Relaxed point defects in PtSn2HfPb2O12 (P2/c)

Each is one defect in a periodic cell, named by the atoms that it adds and removes. Nearby atoms may have rearranged, and its site needn't be the most stable one. Unless it was free, the lattice is the bulk crystal's, which may come from another functional.

Pt in place of one O atom (Hf8O95Pb16Pt9Sn16, charge +2), loosely relaxed in r2SCAN:
144
Lattice="9.6699 -5.7851 -0.0147 9.6699 5.7851 -0.0147 -0.5813 0 15.9308" pbc="T T T"
O 18.257 -0.57 0.202
O 13.388 -0.457 0.218
O 3.691 -0.492 0.252
O 8.528 -0.544 0.281
O 8.404 -3.514 0.416
O 8.422 2.295 0.42
O 13.227 2.306 0.439
O 13.437 -3.38 0.526
Pt 2.203 0.758 0.815
Pb 7.227 -1.873 1.326
Pb 12.137 -1.738 1.329
Sn 9.572 0.915 1.336
Sn 4.972 0.99 1.347
Sn 14.459 0.965 1.314
Pb 11.944 3.815 1.385
Pb 7.232 3.903 1.36
Sn 9.325 -4.924 1.459
O 10.927 -3.703 2.071
O 6.112 -3.604 2.234
O 15.374 -0.673 2.249
O 5.738 -0.661 2.282
O 10.543 -0.693 2.267
O 10.896 2.115 2.271
O 6.19 2.206 2.293
O 10.403 5.036 2.375
O 13.249 0.546 3.026
O 3.586 0.591 3.009
O 8.321 -2.328 3.137
O 8.413 0.543 3.067
O 13.115 -2.299 3.167
O 17.97 0.514 3.15
O 8.29 3.477 3.213
O 13.128 3.468 3.157
Hf 11.932 -3.891 4.027
Hf 7.022 -3.846 4.04
Pt 4.643 -0.876 3.959
Pt 9.504 -0.904 3.963
Pt 14.342 -0.891 3.963
Hf 11.938 1.846 4.009
Hf 7.131 1.865 4.057
Pt 9.457 4.869 4.063
O 5.868 -2.255 4.799
O 10.726 -2.32 4.751
O 5.884 3.489 4.813
O 10.717 3.478 4.81
O 10.59 0.55 4.871
O 0.893 0.588 4.897
O 5.728 0.579 4.861
O 15.401 0.583 4.863
O 3.558 -0.576 5.61
O 8.406 -0.579 5.61
O 13.241 -0.585 5.61
O 8.115 -3.56 5.722
O 12.956 -3.59 5.689
O 18.073 -0.598 5.731
O 12.948 2.211 5.713
O 8.139 2.219 5.751
Sn 9.415 -4.817 6.642
Pb 7.008 -1.837 6.632
Pb 11.827 -1.842 6.602
Sn 4.596 0.943 6.615
Sn 9.446 0.952 6.612
Sn 14.258 0.967 6.613
Pb 6.967 3.94 6.641
Pb 11.814 3.95 6.615
O 5.817 -3.487 7.497
O 10.655 -3.484 7.489
O 5.811 2.275 7.492
O 10.641 2.294 7.503
O 5.656 -0.541 7.627
O 10.495 -0.54 7.617
O 15.313 -0.518 7.621
O 0.832 -0.516 7.674
O 3.42 0.52 8.268
O 8.264 0.509 8.26
O 13.077 0.532 8.262
O 17.92 0.534 8.29
O 8.131 -2.301 8.419
O 12.958 -2.301 8.381
O 8.1 3.492 8.439
O 12.956 3.486 8.395
Pb 6.932 -3.929 9.311
Pb 11.772 -3.944 9.294
Sn 4.494 -0.965 9.298
Sn 9.338 -0.956 9.293
Sn 14.151 -0.952 9.268
Pb 6.942 1.827 9.285
Pb 11.764 1.859 9.295
Sn 9.319 4.824 9.313
O 5.817 -2.203 10.206
O 10.667 -2.19 10.173
O 5.497 0.599 10.247
O 5.78 3.567 10.163
O 10.644 3.583 10.205
O 10.295 -5.168 10.264
O 10.345 0.597 10.276
O 15.181 0.59 10.255
O 3.327 -0.57 11.024
O 8.182 -0.571 11.025
O 13.021 -0.556 11.009
O 8.035 -3.504 11.139
O 12.867 -3.486 11.101
O 17.854 -0.591 11.074
O 8.025 2.282 11.105
O 12.872 2.287 11.112
Pt 9.266 -4.895 11.95
Hf 6.863 -1.87 11.919
Hf 11.675 -1.819 11.883
Pt 4.419 0.89 11.909
Pt 9.251 0.891 11.931
Pt 14.104 0.889 11.915
Hf 6.791 3.884 11.861
Hf 11.691 3.891 11.912
O 5.627 -3.488 12.741
O 10.441 -3.432 12.662
O 5.605 2.3 12.732
O 5.517 -0.562 12.814
O 10.348 -0.546 12.848
O 15.216 -0.539 12.833
O 10.437 2.313 12.758
O 0.71 -0.541 12.886
O 12.685 -2.184 13.63
O 8.175 0.622 13.598
O 13.041 0.623 13.588
O 3.382 0.652 13.582
O 7.784 3.574 13.616
O 7.833 -2.189 13.681
O 12.687 3.586 13.652
O 8.417 -5.03 13.779
Pb 11.523 -3.882 14.423
Pb 6.69 -3.936 14.535
Sn 14.027 -0.956 14.542
Sn 4.342 -0.946 14.514
Pb 6.709 1.846 14.532
Pb 11.56 1.824 14.545
Sn 9.119 4.724 14.477
Sn 9.164 -0.945 14.57
O 10.387 3.526 15.402
O 5.492 -2.295 15.469
O 10.416 -2.251 15.464
O 5.536 3.477 15.473
O 5.42 0.503 15.587
O 10.207 0.545 15.619
O 15.098 0.516 15.609

Pt in place of one O atom (Hf8O95Pb16Pt9Sn16, charge +4), loosely relaxed in r2SCAN:
144
Lattice="9.6699 -5.7851 -0.0147 9.6699 5.7851 -0.0147 -0.5813 0 15.9308" pbc="T T T"
O 13.453 -0.561 0.235
O 18.304 -0.498 0.218
O 8.416 -3.409 0.311
O 8.506 -0.516 0.272
O 3.589 -0.522 0.4
O 13.286 2.195 0.355
O 8.433 2.311 0.378
O 13.185 -3.625 0.556
Pt 2.182 0.772 1.156
Pb 7.205 -1.849 1.308
Pb 12.07 -1.677 1.326
Sn 9.551 0.934 1.336
Sn 14.521 0.906 1.29
Pb 7.266 3.912 1.331
Sn 5.002 0.964 1.394
Pb 12.087 3.624 1.364
Sn 9.205 -4.763 1.456
O 10.591 5.144 2.081
O 6.176 -3.641 2.191
O 10.822 -3.643 2.191
O 5.753 -0.673 2.316
O 10.519 -0.654 2.29
O 15.455 -0.659 2.271
O 10.906 2.105 2.287
O 6.188 2.237 2.282
O 13.269 0.544 2.985
O 8.326 -2.328 3.111
O 13.141 -2.279 3.102
O 18.009 0.527 3.147
O 8.394 0.554 3.062
O 3.651 0.65 3.087
O 8.388 3.496 3.139
O 13.174 3.449 3.176
Pt 14.362 -0.877 3.946
Pt 4.67 -0.865 3.995
Pt 9.485 -0.892 3.975
Hf 11.956 1.801 4.046
Pt 9.585 4.914 3.957
Hf 7.021 -3.827 4.052
Hf 11.972 -3.807 4.076
Hf 7.143 1.9 4.054
O 10.805 3.519 4.744
O 5.885 -2.257 4.807
O 10.739 -2.273 4.774
O 5.926 3.527 4.797
O 0.968 0.61 4.863
O 5.753 0.601 4.872
O 10.56 0.564 4.881
O 15.417 0.578 4.862
O 13.203 -0.527 5.55
O 3.592 -0.563 5.641
O 8.396 -0.579 5.626
O 8.527 5.155 5.607
O 8.133 -3.571 5.71
O 12.997 -3.534 5.725
O 8.163 2.243 5.734
O 12.967 2.227 5.717
Sn 9.454 -4.816 6.605
Pb 11.842 -1.799 6.635
Sn 4.613 0.959 6.639
Sn 9.427 0.958 6.632
Sn 14.266 0.967 6.613
Pb 7.02 3.967 6.623
Pb 11.829 3.957 6.609
Pb 7.013 -1.839 6.66
O 5.827 -3.491 7.498
O 10.669 -3.477 7.476
O 5.837 2.293 7.482
O 10.644 2.305 7.482
O 10.491 -0.52 7.638
O 15.302 -0.544 7.585
O 0.847 -0.506 7.658
O 5.67 -0.528 7.656
O 13.075 0.523 8.248
O 17.894 0.492 8.206
O 3.437 0.539 8.293
O 8.255 0.51 8.277
O 8.147 -2.316 8.427
O 12.956 -2.301 8.397
O 8.111 3.486 8.418
O 12.949 3.489 8.401
Pb 6.95 -3.947 9.304
Pb 11.757 -3.94 9.295
Sn 4.484 -0.965 9.309
Sn 9.336 -0.958 9.307
Sn 14.157 -0.954 9.261
Pb 6.914 1.821 9.282
Pb 11.752 1.855 9.279
Sn 9.317 4.831 9.29
O 10.24 -5.139 10.237
O 5.807 -2.213 10.196
O 10.659 -2.195 10.194
O 15.168 0.592 10.239
O 5.775 3.557 10.161
O 10.628 3.59 10.2
O 5.493 0.576 10.313
O 10.341 0.596 10.289
O 3.304 -0.568 11.039
O 8.176 -0.577 11.032
O 13.022 -0.574 11.007
O 8.008 -3.52 11.146
O 12.842 -3.497 11.118
O 17.842 -0.594 11.061
O 8.003 2.268 11.107
O 12.841 2.273 11.118
Hf 6.823 -1.845 11.902
Hf 11.676 -1.815 11.893
Pt 4.381 0.89 11.939
Pt 9.232 0.888 11.932
Pt 14.09 0.88 11.901
Hf 6.797 3.874 11.851
Hf 11.679 3.884 11.897
Pt 9.246 -4.902 11.951
O 5.586 -3.475 12.718
O 10.403 -3.448 12.661
O 15.217 -0.54 12.816
O 5.565 2.306 12.75
O 10.384 2.328 12.765
O 5.483 -0.557 12.854
O 0.7 -0.536 12.9
O 10.342 -0.536 12.869
O 3.342 0.642 13.641
O 8.165 0.624 13.608
O 13.036 0.589 13.578
O 7.736 3.579 13.645
O 7.805 -2.187 13.661
O 12.649 -2.212 13.656
O 12.646 3.575 13.666
O 8.424 -5.035 13.79
Pb 11.457 -3.911 14.43
Pb 6.661 -3.939 14.48
Sn 4.293 -0.971 14.538
Sn 14.041 -0.998 14.506
Pb 6.668 1.814 14.527
Pb 11.528 1.777 14.491
Sn 9.107 4.692 14.478
Sn 9.134 -0.96 14.565
O 10.42 3.552 15.433
O 5.452 -2.309 15.478
O 10.377 -2.29 15.485
O 5.464 3.405 15.518
O 5.361 0.474 15.614
O 10.228 0.503 15.646
O 15.142 0.46 15.58

Pt in place of one O atom (Hf8O95Pb16Pt9Sn16, charge +3, atomic moments summing to 0.9 μB), loosely relaxed in r2SCAN:
144
Lattice="9.6699 -5.7851 -0.0147 9.6699 5.7851 -0.0147 -0.5813 0 15.9308" pbc="T T T"
O 13.447 -0.55 0.238
O 18.303 -0.498 0.206
O 8.399 -3.408 0.313
O 8.501 -0.502 0.273
O 3.581 -0.508 0.418
O 13.287 2.204 0.36
O 8.436 2.317 0.384
O 13.153 -3.626 0.615
Pt 2.15 0.768 1.226
Pb 7.2 -1.838 1.302
Pb 12.065 -1.695 1.315
Sn 9.557 0.939 1.337
Sn 14.52 0.905 1.286
Pb 7.264 3.914 1.326
Sn 9.21 -4.765 1.441
Sn 4.979 0.975 1.404
Pb 12.093 3.637 1.364
O 10.567 5.111 2.111
O 6.172 -3.637 2.192
O 10.79 -3.631 2.244
O 5.756 -0.662 2.323
O 15.452 -0.66 2.27
O 10.521 -0.649 2.289
O 10.912 2.114 2.287
O 6.189 2.239 2.286
O 13.275 0.553 2.992
O 8.317 -2.316 3.113
O 13.131 -2.267 3.117
O 18.011 0.526 3.138
O 8.402 0.563 3.067
O 3.684 0.654 3.138
O 8.382 3.501 3.142
O 13.179 3.457 3.184
Pt 14.363 -0.874 3.949
Hf 7.029 -3.827 4.045
Pt 4.688 -0.867 4.007
Pt 9.49 -0.888 3.973
Hf 11.962 1.81 4.041
Pt 9.582 4.915 3.96
Hf 11.98 -3.812 4.07
Hf 7.145 1.905 4.051
O 10.803 3.52 4.748
O 5.894 -2.273 4.816
O 10.738 -2.273 4.782
O 5.925 3.527 4.798
O 0.973 0.605 4.87
O 5.773 0.595 4.886
O 10.569 0.567 4.878
O 15.424 0.58 4.864
O 8.407 -0.583 5.63
O 13.213 -0.532 5.558
O 8.522 5.156 5.615
O 8.139 -3.574 5.709
O 12.996 -3.536 5.73
O 3.607 -0.573 5.654
O 8.168 2.246 5.732
O 12.969 2.225 5.719
Sn 9.457 -4.818 6.606
Pb 11.841 -1.804 6.632
Sn 4.617 0.961 6.64
Sn 9.432 0.959 6.628
Sn 14.269 0.964 6.612
Pb 7.019 3.971 6.623
Pb 11.833 3.958 6.609
Pb 7.021 -1.84 6.657
O 5.827 -3.492 7.495
O 10.671 -3.482 7.477
O 5.842 2.295 7.476
O 10.649 2.305 7.48
O 5.676 -0.53 7.649
O 10.498 -0.517 7.634
O 15.304 -0.543 7.593
O 0.846 -0.512 7.656
O 13.076 0.523 8.248
O 17.891 0.489 8.202
O 3.435 0.534 8.287
O 8.259 0.507 8.269
O 8.151 -2.317 8.426
O 12.968 -2.306 8.384
O 8.116 3.48 8.411
O 12.955 3.486 8.398
Pb 6.944 -3.951 9.297
Pb 11.767 -3.936 9.299
Sn 4.491 -0.965 9.302
Sn 9.343 -0.958 9.305
Sn 14.15 -0.957 9.27
Pb 6.92 1.819 9.277
Pb 11.755 1.853 9.28
Sn 9.315 4.826 9.287
O 10.231 -5.132 10.215
O 5.809 -2.216 10.191
O 10.683 -2.18 10.17
O 15.162 0.591 10.237
O 5.777 3.556 10.158
O 10.636 3.591 10.191
O 5.505 0.576 10.281
O 10.331 0.609 10.279
O 3.316 -0.576 11.033
O 8.182 -0.578 11.03
O 13.013 -0.582 11.011
O 17.834 -0.608 11.046
O 8.002 -3.515 11.128
O 12.857 -3.505 11.115
O 8.006 2.27 11.102
O 12.842 2.267 11.116
Pt 9.232 -4.898 11.922
Hf 11.669 -1.851 11.921
Hf 6.831 -1.849 11.901
Pt 4.404 0.876 11.932
Pt 9.235 0.89 11.933
Pt 14.085 0.872 11.901
Hf 6.795 3.867 11.853
Hf 11.683 3.885 11.894
O 10.37 -3.411 12.599
O 5.586 -3.479 12.709
O 5.582 2.294 12.745
O 5.504 -0.564 12.848
O 15.207 -0.551 12.815
O 10.387 2.332 12.76
O 0.684 -0.552 12.856
O 10.346 -0.525 12.869
O 8.171 0.629 13.611
O 13.04 0.597 13.583
O 3.394 0.656 13.63
O 7.738 3.578 13.647
O 7.804 -2.185 13.662
O 12.633 -2.23 13.669
O 12.648 3.578 13.663
O 8.406 -5.037 13.764
Pb 11.357 -4.007 14.421
Pb 6.651 -3.941 14.477
Sn 4.291 -0.954 14.537
Sn 14.016 -1.014 14.504
Pb 6.665 1.81 14.536
Pb 11.529 1.786 14.491
Sn 9.111 4.702 14.461
Sn 9.14 -0.955 14.569
O 10.423 3.569 15.428
O 5.446 -2.302 15.472
O 10.355 -2.262 15.508
O 5.46 3.405 15.52
O 5.366 0.475 15.637
O 10.223 0.531 15.644
O 15.137 0.452 15.575

Pt in place of one O atom (Hf8O95Pb16Pt9Sn16, charge +1, atomic moments summing to 0.9 μB), loosely relaxed in r2SCAN:
144
Lattice="9.6699 -5.7851 -0.0147 9.6699 5.7851 -0.0147 -0.5813 0 15.9308" pbc="T T T"
O 18.253 -0.563 0.198
O 13.381 -0.457 0.219
O 3.728 -0.5 0.25
O 8.532 -0.539 0.284
O 8.402 -3.515 0.43
O 8.425 2.302 0.429
O 13.43 -3.385 0.52
O 13.225 2.313 0.451
Pt 2.178 0.748 0.792
Pb 7.226 -1.869 1.326
Pb 12.129 -1.753 1.329
Sn 9.577 0.92 1.339
Sn 4.956 0.98 1.346
Sn 14.452 0.965 1.316
Pb 11.949 3.845 1.385
Pb 7.229 3.908 1.359
Sn 9.335 -4.926 1.466
O 10.918 -3.7 2.113
O 6.106 -3.606 2.238
O 15.362 -0.677 2.248
O 5.743 -0.659 2.294
O 10.541 -0.688 2.272
O 10.899 2.127 2.269
O 6.183 2.201 2.289
O 10.384 5.025 2.393
O 13.247 0.549 3.034
O 3.592 0.583 3.03
O 8.318 -2.327 3.147
O 8.415 0.548 3.073
O 13.115 -2.301 3.176
O 17.962 0.509 3.154
O 8.28 3.474 3.221
O 13.129 3.473 3.166
Hf 11.93 -3.899 4.022
Hf 7.024 -3.844 4.037
Pt 4.649 -0.878 3.969
Pt 9.505 -0.903 3.966
Pt 14.339 -0.892 3.965
Hf 7.125 1.865 4.05
Hf 11.937 1.857 4.003
Pt 9.443 4.865 4.073
O 5.868 -2.266 4.805
O 10.723 -2.323 4.751
O 5.879 3.486 4.812
O 10.709 3.474 4.814
O 0.889 0.582 4.904
O 5.734 0.577 4.871
O 10.593 0.552 4.87
O 15.403 0.583 4.863
O 3.561 -0.58 5.62
O 8.411 -0.584 5.617
O 13.246 -0.588 5.615
O 8.114 -3.563 5.726
O 12.953 -3.593 5.693
O 18.068 -0.6 5.747
O 8.133 2.215 5.75
O 12.946 2.21 5.714
Sn 9.415 -4.817 6.645
Pb 7.006 -1.837 6.631
Pb 11.825 -1.844 6.599
Sn 4.594 0.945 6.616
Sn 9.446 0.953 6.608
Sn 14.258 0.967 6.609
Pb 6.961 3.936 6.64
Pb 11.812 3.951 6.614
O 5.814 -3.487 7.496
O 10.653 -3.485 7.491
O 5.808 2.277 7.493
O 10.639 2.295 7.502
O 5.657 -0.54 7.628
O 10.496 -0.536 7.617
O 15.314 -0.517 7.622
O 0.832 -0.515 7.678
O 3.42 0.517 8.268
O 8.263 0.509 8.256
O 13.078 0.531 8.259
O 17.918 0.532 8.291
O 8.131 -2.301 8.419
O 12.96 -2.301 8.381
O 8.102 3.49 8.436
O 12.957 3.485 8.396
Pb 6.93 -3.929 9.308
Pb 11.776 -3.943 9.296
Sn 4.495 -0.966 9.298
Sn 9.337 -0.955 9.291
Sn 14.151 -0.952 9.269
Pb 6.945 1.827 9.286
Pb 11.766 1.857 9.293
Sn 9.318 4.822 9.313
O 5.819 -2.203 10.203
O 10.673 -2.183 10.162
O 5.499 0.6 10.235
O 15.177 0.593 10.25
O 5.785 3.57 10.162
O 10.647 3.585 10.202
O 10.289 -5.164 10.251
O 10.341 0.602 10.269
O 3.33 -0.572 11.022
O 8.182 -0.571 11.024
O 13.019 -0.556 11.006
O 8.035 -3.501 11.131
O 12.875 -3.486 11.103
O 17.85 -0.596 11.068
O 8.029 2.285 11.106
O 12.877 2.289 11.109
Pt 9.263 -4.893 11.936
Hf 6.866 -1.876 11.921
Hf 11.673 -1.824 11.884
Pt 4.429 0.885 11.904
Pt 9.254 0.893 11.928
Pt 14.104 0.889 11.913
Hf 6.793 3.88 11.867
Hf 11.693 3.888 11.915
O 10.426 -3.414 12.623
O 5.63 -3.488 12.734
O 5.613 2.299 12.726
O 5.527 -0.565 12.807
O 10.352 -0.542 12.844
O 15.215 -0.541 12.831
O 10.442 2.313 12.75
O 0.708 -0.545 12.867
O 12.684 -2.185 13.626
O 8.182 0.626 13.597
O 13.045 0.627 13.586
O 3.408 0.654 13.578
O 7.794 3.579 13.618
O 12.694 3.585 13.648
O 7.838 -2.187 13.679
O 8.42 -5.026 13.767
Pb 11.499 -3.901 14.397
Pb 6.695 -3.942 14.539
Sn 14.019 -0.957 14.543
Sn 4.351 -0.945 14.514
Pb 6.712 1.847 14.537
Sn 9.129 4.737 14.479
Sn 9.167 -0.941 14.571
Pb 11.565 1.828 14.55
O 10.387 3.525 15.397
O 5.501 -2.3 15.461
O 10.41 -2.245 15.464
O 5.538 3.481 15.465
O 5.437 0.502 15.595
O 15.09 0.513 15.61
O 10.207 0.552 15.619

Sn in place of one O atom (Hf8O95Pb16Pt8Sn17, charge +2), loosely relaxed in r2SCAN:
144
Lattice="9.6699 -5.7851 -0.0147 9.6699 5.7851 -0.0147 -0.5813 0 15.9308" pbc="T T T"
O 3.738 -0.544 0.301
O 8.581 -0.538 0.299
O 13.378 -0.54 0.332
O 18.224 -0.526 0.271
O 8.419 -3.507 0.445
O 13.235 -3.509 0.415
O 13.252 2.297 0.406
O 8.423 2.292 0.458
Sn 9.645 -4.837 1.315
Pb 7.255 -1.85 1.314
Pb 12.051 -1.878 1.316
Sn 9.646 0.944 1.321
Sn 4.809 0.956 1.294
Sn 14.442 0.963 1.315
Pb 12.073 3.926 1.298
Pb 7.224 3.951 1.315
O 6.1 -3.572 2.201
O 6.1 2.213 2.217
O 10.948 2.196 2.217
O 10.94 -3.596 2.254
O 5.836 -0.592 2.263
O 10.643 -0.621 2.309
O 15.47 -0.584 2.285
O 10.625 5.149 2.268
O 18.141 0.549 3.016
O 3.655 0.567 3.034
O 8.5 0.564 3.064
O 13.311 0.591 3.065
O 8.325 3.482 3.127
O 13.175 3.477 3.1
O 8.337 -2.295 3.151
O 13.148 -2.284 3.166
Hf 7.123 -3.928 3.894
Hf 12.032 -3.92 3.932
Pt 4.731 -0.917 3.9
Pt 14.393 -0.877 3.936
Hf 7.152 1.872 3.912
Hf 11.966 1.903 3.942
Pt 9.548 4.867 3.924
Pt 9.561 -0.897 3.972
O 5.906 -2.331 4.73
O 10.713 -2.33 4.846
O 1.003 0.526 4.807
O 5.83 0.533 4.816
O 15.485 0.564 4.847
O 5.892 3.469 4.755
O 10.749 3.478 4.781
O 10.673 0.535 4.89
O 3.659 -0.666 5.533
O 8.49 -0.605 5.633
O 13.403 -0.639 5.642
O 8.436 5.165 5.582
O 8.091 -3.598 5.677
O 8.108 2.207 5.681
O 12.966 2.198 5.684
O 12.878 -3.64 5.77
Sn 9.493 -4.87 6.432
Pb 7.028 -1.85 6.501
Pb 11.881 -1.733 6.538
Sn 4.679 0.884 6.504
Sn 9.465 1.003 6.563
Sn 14.305 0.989 6.555
Pb 6.945 3.941 6.552
Pb 11.875 3.967 6.604
O 5.816 -3.424 7.47
O 5.732 2.304 7.482
O 10.651 2.316 7.5
O 0.748 -0.567 7.63
O 5.826 -0.555 7.624
O 10.454 -0.534 7.654
O 15.419 -0.427 7.666
O 3.454 0.17 7.946
O 13.117 0.573 8.224
O 8.222 0.66 8.214
O 12.943 -2.177 8.307
O 8.261 -5.099 8.391
O 13.01 3.386 8.381
O 8.038 3.55 8.374
O 8.216 -2.263 8.481
Sn 9.765 -3.579 8.852
Sn 4.528 -1.019 9.229
Pb 6.677 -3.967 9.316
Sn 14.135 -0.908 9.266
Sn 9.221 -0.669 9.346
Pb 6.876 1.925 9.294
Pb 11.783 1.866 9.295
Sn 9.285 4.784 9.311
Pb 2.799 1.674 9.419
O 5.22 0.789 10.11
O 10.214 -5.079 10.241
O 5.822 -2.175 10.207
O 10.442 -2.116 10.159
O 5.745 3.606 10.204
O 10.669 3.639 10.181
O 15.106 0.554 10.342
O 10.273 0.759 10.296
O 8.066 -3.516 10.968
O 3.309 -0.556 11.008
O 17.788 -0.62 11.011
O 8.039 -0.485 11.045
O 12.888 -0.537 10.985
O 7.982 2.32 11.11
O 12.864 2.304 11.121
O 12.998 -3.341 11.4
Pt 9.178 -4.938 11.92
Hf 11.62 -1.905 11.924
Hf 11.662 3.905 11.938
Hf 6.829 -1.924 11.99
Pt 4.428 0.877 11.988
Pt 9.188 0.928 11.969
Pt 14.01 0.863 11.958
Hf 6.764 3.904 11.973
O 5.651 -3.558 12.732
O 10.403 -3.512 12.709
O 5.471 -0.659 12.808
O 0.639 -0.563 12.845
O 15.07 -0.613 12.845
O 10.287 -0.549 12.827
O 5.643 2.257 12.79
O 10.426 2.316 12.751
O 17.766 0.546 13.565
O 8.123 0.583 13.615
O 12.974 0.627 13.633
O 7.869 -2.246 13.664
O 12.528 -2.118 13.728
O 3.413 0.639 13.672
O 7.82 3.569 13.669
O 12.665 3.595 13.66
Pb 11.524 -3.939 14.533
Pb 6.71 -3.982 14.596
Sn 4.335 -0.988 14.586
Sn 9.163 -0.969 14.568
Sn 13.942 -0.971 14.593
Pb 6.723 1.848 14.607
Pb 11.52 1.853 14.559
Sn 9.144 4.813 14.561
O 5.55 -2.325 15.445
O 10.349 3.481 15.449
O 10.314 -2.337 15.48
O 5.498 3.471 15.47
O 0.547 0.52 15.586
O 5.43 0.485 15.607
O 10.227 0.516 15.591
O 15.041 0.5 15.6

Sn in place of one O atom (Hf8O95Pb16Pt8Sn17, charge +4), loosely relaxed in r2SCAN:
144
Lattice="9.6699 -5.7851 -0.0147 9.6699 5.7851 -0.0147 -0.5813 0 15.9308" pbc="T T T"
O 3.711 -0.529 0.304
O 8.558 -0.535 0.291
O 13.358 -0.532 0.315
O 18.213 -0.536 0.314
O 8.42 -3.495 0.436
O 13.228 -3.505 0.431
O 8.404 2.286 0.441
O 13.257 2.305 0.424
Sn 9.626 -4.829 1.333
Pb 7.245 -1.851 1.312
Pb 12.047 -1.878 1.325
Sn 4.793 0.952 1.31
Sn 9.632 0.95 1.31
Sn 14.444 0.955 1.313
Pb 7.2 3.93 1.309
Pb 12.062 3.934 1.309
O 6.113 -3.591 2.211
O 6.088 2.202 2.22
O 10.935 2.201 2.213
O 10.925 -3.588 2.273
O 0.976 -0.598 2.329
O 5.81 -0.609 2.274
O 10.629 -0.617 2.299
O 15.434 -0.615 2.274
O 18.129 0.549 3.043
O 3.652 0.568 3.067
O 8.498 0.558 3.063
O 13.314 0.582 3.069
O 8.322 3.467 3.109
O 13.168 3.487 3.12
O 8.328 -2.285 3.161
O 13.124 -2.29 3.19
Hf 7.126 -3.902 3.902
Hf 11.998 -3.936 3.949
Pt 4.727 -0.912 3.924
Pt 14.387 -0.89 3.939
Hf 7.155 1.864 3.899
Hf 11.975 1.895 3.912
Pt 9.53 4.847 3.921
Pt 9.562 -0.895 3.967
O 5.857 3.436 4.749
O 5.913 -2.33 4.754
O 10.695 -2.331 4.844
O 5.841 0.521 4.839
O 15.496 0.564 4.844
O 10.722 3.454 4.779
O 0.961 0.513 4.876
O 10.692 0.527 4.885
O 3.649 -0.636 5.569
O 8.368 5.036 5.571
O 8.166 -3.595 5.719
O 13.464 -0.687 5.697
O 8.54 -0.606 5.656
O 8.074 2.201 5.681
O 12.944 2.178 5.686
O 12.832 -3.637 5.805
Sn 9.331 -5.03 6.429
Pb 7.043 -1.786 6.503
Pb 11.851 -1.693 6.508
Sn 4.676 0.92 6.501
Sn 14.312 0.994 6.535
Sn 9.483 1.062 6.533
Pb 6.858 3.895 6.563
Pb 11.864 3.96 6.563
O 5.828 -3.385 7.409
O 5.691 2.324 7.531
O 10.626 2.395 7.521
O 0.786 -0.455 7.647
O 5.78 -0.529 7.631
O 10.528 -0.421 7.658
O 15.467 -0.371 7.713
O 3.447 0.305 8.031
O 8.213 0.707 8.171
O 12.919 -2.157 8.327
O 13.2 0.626 8.273
O 8.382 -4.971 8.352
O 8.304 -2.207 8.45
O 13.015 3.457 8.351
O 8.025 3.597 8.369
Pb 2.61 1.755 9.248
Pb 6.558 -3.976 9.256
Sn 4.523 -0.98 9.257
Sn 14.147 -0.915 9.295
Sn 9.258 -0.571 9.303
Pb 6.887 1.934 9.324
Pb 11.817 1.902 9.288
Sn 9.323 4.738 9.324
Sn 9.55 -3.531 9.354
O 5.242 0.789 10.116
O 5.847 -2.169 10.191
O 5.751 3.602 10.219
O 10.715 3.63 10.188
O 10.29 -5.181 10.33
O 10.449 -1.973 10.251
O 10.291 0.826 10.292
O 15.182 0.508 10.409
O 8.129 -3.577 10.895
O 17.822 -0.653 11.013
O 12.922 -0.556 11.015
O 3.291 -0.543 10.97
O 8.048 -0.463 11.009
O 8.008 2.333 11.116
O 12.902 2.317 11.116
O 12.894 -3.442 11.172
Pt 4.386 0.881 11.937
Pt 9.211 -5.008 11.976
Hf 11.628 -1.86 11.985
Hf 6.81 -1.841 11.995
Pt 9.198 0.936 11.97
Pt 14.031 0.87 11.974
Hf 6.759 3.909 11.995
Hf 11.679 3.893 11.969
O 5.682 -3.536 12.703
O 10.432 -3.544 12.724
O 5.454 -0.606 12.798
O 10.289 -0.547 12.841
O 5.61 2.265 12.757
O 10.446 2.31 12.761
O 0.632 -0.607 12.909
O 15.084 -0.599 12.867
O 7.877 -2.257 13.625
O 8.086 0.543 13.576
O 17.75 0.513 13.583
O 3.334 0.584 13.604
O 12.932 0.58 13.6
O 12.617 -2.201 13.684
O 7.817 3.546 13.678
O 12.697 3.558 13.666
Pb 6.707 -3.965 14.585
Pb 11.524 -3.969 14.563
Sn 4.311 -0.971 14.594
Sn 9.148 -0.976 14.573
Sn 13.945 -0.975 14.6
Pb 6.705 1.832 14.585
Pb 11.531 1.841 14.583
Sn 9.116 4.786 14.615
O 5.554 -2.3 15.429
O 10.342 -2.324 15.457
O 5.496 3.465 15.463
O 10.351 3.468 15.469
O 0.524 0.513 15.612
O 5.385 0.508 15.593
O 10.199 0.523 15.578
O 15.029 0.518 15.585
